Relaxed structures: I4/m CsAgO(101) on F-43m InSb(110)

2 cells of CsAgO(101) on 4 of InSb(110), with [1-1-1] along [1-1-2]; the film is strained by +2.7% and −2.1% in the plane and −0.3% along its normal. The learned potential PET-MAD placed the film on the substrate, for up to three pairs of terminations. DFT then relaxed up to 6 Å on each side of the interface, with the rest of the substrate held and the rest of the film rigid, and the same atoms of each slab alone.

The interface (32 Ag, 32 Cs, 40 In, 32 O and 40 Sb atoms), relaxed in r2SCAN+rVV10:
176
Lattice="4.6157 6.5275 0 -13.847 6.5275 0 0 0 57.6" pbc="T T F"
Sb -9.231 5.098 6.965
Sb -4.616 5.098 6.965
Sb 0 5.098 6.965
Sb -9.231 11.625 6.965
In -6.927 3.734 7.782
In -2.311 3.734 7.782
In 2.305 3.734 7.782
In -6.927 10.262 7.782
In -9.225 6.472 9.466
In -4.609 6.472 9.466
In 0.006 6.472 9.466
In -9.225 13 9.466
Sb -2.302 1.583 9.56
Sb -11.533 8.11 9.56
Sb -6.917 8.11 9.56
Sb -2.302 8.11 9.56
In -6.923 3.264 11.834
In -2.308 3.264 11.834
In 2.308 3.264 11.834
Sb -9.231 4.896 11.834
Sb -4.616 4.896 11.834
Sb 0 4.896 11.834
In -6.924 9.791 11.834
Sb -9.231 11.423 11.834
In 0 0 14.142
Sb -2.308 1.632 14.142
In -9.231 6.527 14.142
In -4.616 6.527 14.142
In 0 6.527 14.142
Sb -11.539 8.159 14.142
Sb -6.924 8.159 14.142
Sb -2.308 8.159 14.142
In -6.923 3.264 16.45
In -2.308 3.264 16.45
In 2.308 3.264 16.45
Sb -9.231 4.896 16.45
Sb -4.616 4.896 16.45
Sb 0 4.896 16.45
In -6.924 9.791 16.45
Sb -9.231 11.423 16.45
In 0 0 18.758
Sb -2.308 1.632 18.758
In -9.231 6.527 18.758
In -4.616 6.527 18.758
In 0 6.527 18.758
Sb -11.539 8.159 18.758
Sb -6.924 8.159 18.758
Sb -2.308 8.159 18.758
In -6.923 3.264 21.066
In -2.308 3.264 21.066
In 2.308 3.264 21.066
Sb -9.231 4.896 21.066
Sb -4.616 4.896 21.066
Sb 0 4.896 21.066
In -6.924 9.791 21.066
Sb -9.231 11.423 21.066
In 0 0 23.373
Sb -2.308 1.632 23.373
In -9.231 6.527 23.373
In -4.616 6.527 23.373
In 0 6.527 23.373
Sb -11.539 8.159 23.373
Sb -6.924 8.159 23.373
Sb -2.308 8.159 23.373
Sb -4.622 4.728 25.553
Sb -9.28 4.816 25.634
Sb -0.019 4.873 25.688
In -7.059 9.826 25.662
In -2.277 3.139 25.776
In -2.362 9.664 25.808
In -11.522 9.761 25.759
Sb -9.294 11.528 25.763
In -4.472 7.076 27.026
In -9.327 7.083 27.26
In -0.07 7.044 27.491
In -0.033 0.243 28.042
Sb -6.868 8.183 27.982
Sb -2.372 1.865 28.303
Sb -11.529 8.469 28.292
Sb -2.412 8.374 28.428
Cs -4.859 4.776 29.771
Cs -6.473 11.352 29.821
O -9.15 12.374 29.913
O -1.8 9.447 31.032
Ag -9.918 10.763 31.012
Ag -1.108 0.586 31.119
Cs -1.085 4.329 31.169
Cs -8.379 7.552 31.407
Ag -2.66 7.652 31.512
Ag -8.038 3.954 31.663
O -3.517 5.882 32.114
O -9.662 5.033 32.334
O -10.418 9.249 32.317
O -2.208 1.78 32.352
Ag -5.072 6.968 32.911
Ag 1.9 3.862 33.012
Ag 1.369 6.658 32.992
Ag -5.829 9.805 33.047
Cs -11.792 6.814 33.234
Cs -4.548 3.337 33.258
O 0.345 5.009 33.689
O -6.618 8.046 33.728
Cs -1.962 6.309 34.828
Cs -0.983 2.542 34.861
Cs -7.965 5.674 34.872
Cs -8.91 9.555 34.885
O -3.325 3.866 35.972
O -10.249 7.13 35.972
Cs 1.724 5.303 36.425
Cs -5.2 8.567 36.425
Ag -4.171 2.145 36.708
Ag -4.88 4.95 36.722
Ag -11.094 5.409 36.708
Ag -11.804 8.214 36.722
O -0.41 6.958 37.449
O -7.333 10.222 37.449
O 0.487 2.766 37.476
O -6.437 6.029 37.476
Ag -0.368 1.053 38.221
Ag -7.291 4.316 38.221
Ag -1.968 8.036 38.203
Ag -8.892 11.3 38.203
Cs -1.642 4.423 38.499
Cs -8.565 7.687 38.499
O 3.404 5.859 38.957
O -3.519 9.123 38.957
Cs 2.067 3.398 40.056
Cs -4.857 6.662 40.056
Cs 1.12 7.208 40.112
Cs -5.804 10.472 40.112
O -0.214 4.746 41.213
O -7.137 8.009 41.213
Cs -2.088 9.447 41.666
Cs -9.012 12.711 41.666
Ag -1.059 3.025 41.95
Ag -7.983 6.289 41.95
Ag -1.769 5.83 41.963
Ag -8.692 9.094 41.963
O -1.914 1.311 42.69
O -8.837 4.575 42.69
O -3.325 6.91 42.717
O -10.249 10.173 42.717
Ag -3.472 2.389 43.444
Ag -10.396 5.652 43.444
Ag -4.18 5.197 43.462
Ag -11.104 8.46 43.462
Cs 1.47 5.303 43.74
Cs -5.454 8.567 43.74
O -5.024 3.476 44.199
O -11.947 6.739 44.199
Cs -1.774 7.553 45.261
Cs -8.698 10.816 45.261
Cs -0.361 1.592 45.388
Cs -7.285 4.856 45.388
O 2.884 5.685 46.534
O -4.04 8.948 46.534
Cs -3.56 3.792 46.92
Cs -10.483 7.056 46.92
Ag 1.289 6.795 47.21
Ag -5.634 10.059 47.21
Ag 2.07 3.958 47.309
Ag -4.854 7.221 47.309
O -0.294 7.927 47.856
O -7.217 11.19 47.856
O 1.244 2.252 48.13
O -5.679 5.516 48.13
Ag -1.121 6.222 48.624
Ag -8.045 9.486 48.624
Ag -0.357 3.387 48.768
Ag -7.281 6.651 48.768
Cs -2.427 9.517 48.901
Cs -9.35 12.781 48.901
O -1.945 4.51 49.336
O -8.869 7.774 49.336
Cs -4.111 5.346 50.598
Cs -11.034 8.61 50.598

The strained slab of I4/m CsAgO(101) alone (32 Ag, 32 Cs and 32 O atoms), relaxed in r2SCAN+rVV10:
96
Lattice="4.6157 6.5275 0 -13.847 6.5275 0 0 0 34.56" pbc="T T F"
Cs -4.235 2.037 6.866
Cs -11.167 5.267 6.868
O -1.824 9.391 8.019
O -8.75 12.649 8.014
Cs -1.32 4.369 8.497
Cs -8.255 7.631 8.498
Ag -1.097 0.71 8.609
Ag -8.021 3.975 8.614
Ag -2.661 7.681 8.733
Ag -9.592 10.943 8.735
O -2.679 1.849 9.275
O -9.607 5.111 9.277
O -3.469 5.967 9.51
O -10.397 9.231 9.517
Ag 1.108 6.662 10.072
Ag -5.818 9.921 10.073
Ag 1.869 3.827 10.171
Ag -5.053 7.089 10.163
Cs -4.803 3.558 10.456
Cs -11.731 6.82 10.454
O 0.28 4.942 10.847
O -6.643 8.2 10.843
Cs -1.085 2.488 11.993
Cs -8.008 5.752 11.993
Cs -1.986 6.324 12.091
Cs -8.908 9.585 12.092
O -3.353 3.872 13.163
O -10.277 7.136 13.163
Cs 1.695 5.31 13.617
Cs -5.228 8.573 13.617
Ag -4.199 2.151 13.9
Ag -4.909 4.956 13.913
Ag -11.123 5.415 13.9
Ag -11.832 8.22 13.913
O -0.438 6.965 14.64
O -7.361 10.228 14.64
O 0.459 2.772 14.667
O -6.465 6.036 14.667
Ag -0.396 1.059 15.412
Ag -7.32 4.323 15.412
Ag -1.997 8.043 15.395
Ag -8.92 11.306 15.395
Cs -1.67 4.43 15.69
Cs -8.594 7.694 15.69
O 3.376 5.866 16.149
O -3.548 9.13 16.149
Cs 2.038 3.404 17.247
Cs -4.885 6.668 17.247
Cs 1.092 7.214 17.304
Cs -5.832 10.478 17.304
O -0.242 4.752 18.404
O -7.165 8.016 18.404
Cs -2.117 9.453 18.858
Cs -9.04 12.717 18.858
Ag -1.088 3.031 19.141
Ag -8.011 6.295 19.141
Ag -1.797 5.837 19.154
Ag -8.721 9.1 19.154
O -1.942 1.317 19.881
O -8.866 4.581 19.881
O -3.354 6.916 19.909
O -10.277 10.18 19.909
Ag -3.501 2.395 20.636
Ag -10.424 5.659 20.636
Ag -4.208 5.203 20.653
Ag -11.132 8.467 20.653
Cs 1.442 5.31 20.931
Cs -5.482 8.574 20.931
O -5.052 3.482 21.39
O -11.975 6.746 21.39
Cs -1.802 7.559 22.452
Cs -8.726 10.823 22.452
Cs -0.389 1.598 22.579
Cs -7.313 4.862 22.579
O 2.856 5.691 23.725
O -4.068 8.955 23.725
Cs -3.588 3.799 24.111
Cs -10.512 7.062 24.111
Ag 1.261 6.801 24.401
Ag -5.662 10.065 24.401
Ag 2.042 3.964 24.5
Ag -4.882 7.228 24.5
O -0.322 7.933 25.047
O -7.245 11.197 25.047
O 1.216 2.258 25.322
O -5.707 5.522 25.322
Ag -1.15 6.229 25.815
Ag -8.073 9.492 25.815
Ag -0.386 3.394 25.959
Ag -7.309 6.657 25.959
Cs -2.455 9.523 26.092
Cs -9.378 12.787 26.092
O -1.974 4.516 26.527
O -8.897 7.78 26.527
Cs -4.139 5.353 27.789
Cs -11.063 8.617 27.789

The interface (32 Ag, 32 Cs, 40 In, 32 O and 40 Sb atoms), relaxed in r2SCAN+rVV10:
176
Lattice="4.6157 6.5275 0 -13.847 6.5275 0 0 0 57.6" pbc="T T F"
Sb -9.231 5.098 6.983
Sb -4.616 5.098 6.983
Sb 0 5.098 6.983
Sb -9.231 11.625 6.983
In -6.927 3.734 7.8
In -2.311 3.734 7.8
In 2.305 3.734 7.8
In -6.927 10.262 7.8
In -9.225 6.472 9.484
In -4.609 6.472 9.484
In 0.006 6.472 9.484
In -9.225 13 9.484
Sb -2.302 1.583 9.578
Sb -11.533 8.11 9.578
Sb -6.917 8.11 9.578
Sb -2.302 8.11 9.578
In -6.923 3.264 11.852
In -2.308 3.264 11.852
In 2.308 3.264 11.852
Sb -9.231 4.896 11.852
Sb -4.616 4.896 11.852
Sb 0 4.896 11.852
In -6.924 9.791 11.852
Sb -9.231 11.423 11.852
In 0 0 14.16
Sb -2.308 1.632 14.16
In -9.231 6.527 14.16
In -4.616 6.527 14.16
In 0 6.527 14.16
Sb -11.539 8.159 14.16
Sb -6.924 8.159 14.16
Sb -2.308 8.159 14.16
In -6.923 3.264 16.468
In -2.308 3.264 16.468
In 2.308 3.264 16.468
Sb -9.231 4.896 16.468
Sb -4.616 4.896 16.468
Sb 0 4.896 16.468
In -6.924 9.791 16.468
Sb -9.231 11.423 16.468
In 0 0 18.776
Sb -2.308 1.632 18.776
In -9.231 6.527 18.776
In -4.616 6.527 18.776
In 0 6.527 18.776
Sb -11.539 8.159 18.776
Sb -6.924 8.159 18.776
Sb -2.308 8.159 18.776
In -6.923 3.264 21.084
In -2.308 3.264 21.084
In 2.308 3.264 21.084
Sb -9.231 4.896 21.084
Sb -4.616 4.896 21.084
Sb 0 4.896 21.084
In -6.924 9.791 21.084
Sb -9.231 11.423 21.084
In 0 0 23.391
Sb -2.308 1.632 23.391
In -9.231 6.527 23.391
In -4.616 6.527 23.391
In 0 6.527 23.391
Sb -11.539 8.159 23.391
Sb -6.924 8.159 23.391
Sb -2.308 8.159 23.391
Sb 0.006 4.732 25.586
Sb -4.646 4.828 25.659
Sb -9.293 4.966 25.746
In -2.419 9.833 25.67
Sb -9.25 11.401 25.71
In -2.353 3.131 25.835
In -11.502 9.652 25.806
In -6.92 9.746 25.787
In 0.168 7.089 27.061
In -4.688 7.102 27.281
In -0.042 0.507 27.536
In -9.205 6.682 28.036
Sb -2.236 8.21 27.993
Sb -11.536 8.329 28.314
Sb -6.911 8.446 28.314
Sb -2.368 1.859 28.477
Cs -0.014 4.689 29.798
O -9.037 5.635 29.829
Cs -6.292 4.799 29.875
O -1.534 2.723 30.988
Ag -5.111 10.522 30.953
Ag -10.123 6.89 31.121
Cs -10.01 10.625 31.198
Cs -3.448 7.347 31.463
Ag 2.257 7.451 31.525
Ag -3.16 3.75 31.655
O 1.415 5.682 32.148
O -5.514 9.019 32.316
O -4.774 4.832 32.353
O -11.158 8.084 32.403
Ag -12.191 6.431 33.047
Ag -0.134 6.766 32.958
Ag -7.033 10.16 33.04
Ag -5.538 3.072 33.07
Cs 0.355 3.127 33.263
Cs -6.88 6.609 33.326
O -8.588 11.299 33.732
O -1.69 7.835 33.765
Cs -3.046 5.447 34.908
Cs 2.952 6.079 34.871
Cs -9.925 8.847 34.907
Cs -3.999 9.329 34.923
O 1.586 3.636 36.006
O -5.338 6.9 36.006
Cs -0.289 8.338 36.46
Cs -7.212 11.601 36.46
Ag 0.74 1.915 36.743
Ag -6.183 5.179 36.743
Ag 0.031 4.721 36.756
Ag -6.893 7.984 36.756
O -0.114 0.201 37.484
O -7.038 3.465 37.484
O -1.526 5.8 37.511
O -8.449 9.064 37.511
Ag -1.673 1.279 38.238
Ag -8.597 4.543 38.238
Ag -2.381 4.087 38.255
Ag -9.304 7.351 38.255
Cs -3.654 7.458 38.533
Cs -10.578 10.722 38.533
O -3.224 2.366 38.992
O -10.148 5.63 38.992
Cs -5.508 3.715 40.147
Cs 0.054 6.432 40.09
Cs -12.432 6.979 40.147
Cs -6.869 9.696 40.09
O -2.226 7.78 41.248
O -9.15 11.044 41.248
Cs -1.793 2.69 41.701
Cs -8.717 5.954 41.701
Ag 3.142 5.601 41.998
Ag -3.072 6.059 41.984
Ag -3.781 8.864 41.998
Ag -9.995 9.323 41.984
O -3.926 4.345 42.725
O -10.85 7.609 42.725
O 1.586 6.68 42.752
O -5.338 9.944 42.752
Ag 1.438 2.159 43.479
Ag 0.731 4.967 43.496
Ag -5.485 5.423 43.479
Ag -6.193 8.231 43.496
Cs -0.543 8.338 43.775
Cs -7.466 11.602 43.775
O -0.113 3.246 44.233
O -7.036 6.51 44.233
Cs -1.435 0.832 45.385
Cs -8.358 4.096 45.385
Cs -2.423 4.65 45.353
Cs -9.346 7.913 45.353
O -3.768 2.206 46.542
O -10.691 5.469 46.542
Cs 1.375 3.732 46.909
Cs -5.549 6.996 46.909
Ag 0 6.981 47.232
Ag -6.924 10.244 47.232
Ag -5.28 3.338 47.352
Ag -12.203 6.602 47.352
O -0.863 5.225 47.88
O -7.787 8.489 47.88
O 0.165 1.218 48.212
O -6.758 4.481 48.212
Ag -2.358 6.362 48.681
Ag -9.281 9.626 48.681
Cs -2.155 2.782 48.9
Cs -9.078 6.046 48.9
Ag 3.901 5.976 48.853
Ag -3.022 9.239 48.853
O -3.882 7.486 49.4
O -10.806 10.75 49.4
Cs 1.443 2.462 50.578
Cs -5.481 5.726 50.578

The strained slab of I4/m CsAgO(101) alone (32 Ag, 32 Cs and 32 O atoms), relaxed in r2SCAN+rVV10:
96
Lattice="4.6157 6.5275 0 -13.847 6.5275 0 0 0 34.56" pbc="T T F"
Cs 0.156 4.343 6.939
Cs -6.275 5.056 6.888
O -1.559 2.694 8.075
O -8.438 5.862 8.053
Cs -10.077 10.608 8.496
Cs -3.433 7.41 8.562
Ag 2.215 7.45 8.607
Ag -3.158 3.764 8.676
Ag -9.971 7.018 8.721
Ag -4.671 10.704 8.797
O 1.352 5.669 9.209
O -4.757 4.866 9.342
O -11.459 8.191 9.504
O -5.481 8.996 9.601
Ag -0.167 6.784 10.035
Ag -5.54 3.118 10.112
Ag -12.35 6.46 10.186
Ag -7.046 10.135 10.259
Cs 0.178 3.159 10.519
Cs -6.852 6.575 10.519
O -1.691 7.888 10.857
O -8.632 11.268 10.908
Cs -3.073 5.487 12.034
Cs 2.915 6.062 12.038
Cs -9.962 8.773 12.066
Cs -3.969 9.324 12.143
O 1.583 3.628 13.2
O -5.341 6.892 13.2
Cs -0.292 8.329 13.653
Cs -7.216 11.593 13.653
Ag 0.737 1.907 13.936
Ag 0.027 4.713 13.95
Ag -6.187 5.171 13.936
Ag -6.896 7.976 13.95
O -0.118 0.193 14.677
O -7.041 3.457 14.677
O -1.529 5.792 14.704
O -8.453 9.056 14.704
Ag -1.676 1.271 15.431
Ag -2.384 4.079 15.449
Ag -8.6 4.535 15.431
Ag -9.307 7.343 15.449
Cs -3.658 7.45 15.727
Cs -10.581 10.713 15.727
O -3.227 2.358 16.185
O -10.151 5.622 16.185
Cs -5.512 3.707 17.34
Cs 0.051 6.424 17.284
Cs -12.435 6.971 17.34
Cs -6.873 9.688 17.284
O -2.23 7.772 18.441
O -9.153 11.036 18.441
Cs -1.797 2.682 18.894
Cs -8.72 5.946 18.894
Ag 3.139 5.593 19.191
Ag -3.075 6.051 19.177
Ag -3.785 8.856 19.191
Ag -9.999 9.315 19.177
O -3.93 4.337 19.918
O 1.582 6.672 19.945
O -10.853 7.601 19.918
O -5.341 9.936 19.945
Ag 1.435 2.151 20.672
Ag 0.728 4.959 20.69
Ag -5.488 5.415 20.672
Ag -6.196 8.223 20.69
Cs -0.546 8.33 20.968
Cs -7.47 11.594 20.968
O -0.116 3.238 21.427
O -7.039 6.502 21.427
Cs -2.426 4.642 22.546
Cs -9.349 7.905 22.546
Cs -1.438 0.824 22.578
Cs -8.362 4.088 22.578
O -3.771 2.198 23.735
O -10.694 5.461 23.735
Cs 1.371 3.724 24.102
Cs -5.552 6.988 24.102
Ag -0.004 6.973 24.425
Ag -6.927 10.236 24.425
Ag -5.283 3.33 24.545
Ag -12.207 6.594 24.545
O -0.867 5.217 25.073
O -7.79 8.481 25.073
O 0.162 1.21 25.406
O -6.762 4.473 25.406
Ag -2.361 6.354 25.874
Ag -9.285 9.617 25.874
Ag 3.898 5.968 26.046
Ag -3.026 9.232 26.046
Cs -2.158 2.774 26.094
Cs -9.082 6.038 26.094
O -3.886 7.478 26.593
O -10.809 10.742 26.593
Cs 1.439 2.455 27.771
Cs -5.484 5.718 27.771
